Relaxed structures from a DFT study of these cases:
- Al migration by the vacancy mechanism in V2AlC (P63/mmc)
- a neutral Al vacancy in V2AlC (P63/mmc)

They can include metastable forms and reference structures, such as a clean host or a free molecule. Learned potentials proposed many of the starting structures, and made any amorphous part.

The perfect supercell (32 Al, 32 C and 64 V atoms), relaxed in r2SCAN:
128
Lattice="11.5423 0 0 5.7711 9.9959 0 0 0 13.1189" pbc="T T T"
C 2.882 0 -0.001
C 5.767 0 -0.001
C 8.653 0 -0.001
C 11.539 0 -0.001
C 4.325 2.499 -0.001
C 7.21 2.499 -0.001
C 10.096 2.499 -0.001
C 12.981 2.499 -0.001
C 5.768 4.998 -0.001
C 8.653 4.998 -0.001
C 11.539 4.998 -0.001
C 14.424 4.998 -0.001
C 7.21 7.497 -0.001
C 10.096 7.497 -0.001
C 12.981 7.497 -0.001
C 15.867 7.497 -0.001
V 2.883 1.666 1.124
V 5.769 1.666 1.124
V 8.654 1.666 1.124
V 11.54 1.666 1.124
V 4.326 4.165 1.124
V 7.211 4.165 1.124
V 10.097 4.165 1.124
V 12.982 4.165 1.124
V 5.769 6.664 1.124
V 8.654 6.664 1.124
V 11.54 6.664 1.124
V 14.425 6.664 1.124
V 7.211 9.163 1.124
V 10.097 9.163 1.124
V 12.983 9.163 1.124
V 15.868 9.163 1.124
Al 1.441 0.834 3.279
Al 4.327 0.834 3.279
Al 7.212 0.834 3.279
Al 10.098 0.834 3.279
Al 2.884 3.333 3.279
Al 5.769 3.333 3.279
Al 8.655 3.333 3.279
Al 11.54 3.333 3.279
Al 4.327 5.832 3.279
Al 7.212 5.832 3.279
Al 10.098 5.832 3.279
Al 12.983 5.832 3.279
Al 5.769 8.331 3.279
Al 8.655 8.331 3.279
Al 11.541 8.331 3.279
Al 14.426 8.331 3.279
V 2.882 1.666 5.434
V 5.768 1.666 5.434
V 8.654 1.666 5.434
V 11.539 1.666 5.434
V 4.325 4.165 5.434
V 7.211 4.165 5.434
V 10.096 4.165 5.434
V 12.982 4.165 5.434
V 5.768 6.664 5.434
V 8.654 6.664 5.434
V 11.539 6.664 5.434
V 14.425 6.664 5.434
V 7.211 9.163 5.434
V 10.096 9.163 5.434
V 12.982 9.163 5.434
V 15.867 9.163 5.434
C 2.881 0 6.559
C 5.767 0 6.559
C 8.653 0 6.559
C 11.538 0 6.559
C 4.324 2.499 6.559
C 7.21 2.499 6.559
C 10.095 2.499 6.559
C 12.981 2.499 6.559
C 5.767 4.998 6.559
C 8.653 4.998 6.559
C 11.538 4.998 6.559
C 14.424 4.998 6.559
C 7.21 7.497 6.559
C 10.095 7.497 6.559
C 12.981 7.497 6.559
C 15.867 7.497 6.559
V 1.438 0.832 7.683
V 4.323 0.832 7.683
V 7.209 0.832 7.683
V 10.094 0.832 7.683
V 2.881 3.331 7.683
V 5.766 3.331 7.683
V 8.652 3.331 7.683
V 11.537 3.331 7.683
V 4.323 5.83 7.683
V 7.209 5.83 7.683
V 10.095 5.83 7.683
V 12.98 5.83 7.683
V 5.766 8.329 7.683
V 8.652 8.329 7.683
V 11.537 8.329 7.683
V 14.423 8.329 7.683
Al 2.88 1.665 9.838
Al 5.765 1.665 9.838
Al 8.651 1.665 9.838
Al 11.536 1.665 9.838
Al 4.322 4.164 9.838
Al 7.208 4.164 9.838
Al 10.094 4.164 9.838
Al 12.979 4.164 9.838
Al 5.765 6.662 9.838
Al 8.651 6.662 9.838
Al 11.536 6.662 9.838
Al 14.422 6.662 9.838
Al 7.208 9.162 9.838
Al 10.094 9.162 9.838
Al 12.979 9.162 9.838
Al 15.865 9.162 9.838
V 1.438 0.832 11.994
V 4.324 0.832 11.994
V 7.209 0.832 11.994
V 10.095 0.832 11.994
V 2.881 3.331 11.994
V 5.767 3.331 11.993
V 8.652 3.331 11.994
V 11.538 3.331 11.994
V 4.324 5.83 11.994
V 7.209 5.83 11.993
V 10.095 5.83 11.993
V 12.98 5.83 11.994
V 5.767 8.329 11.994
V 8.652 8.329 11.993
V 11.538 8.329 11.994
V 14.423 8.329 11.994
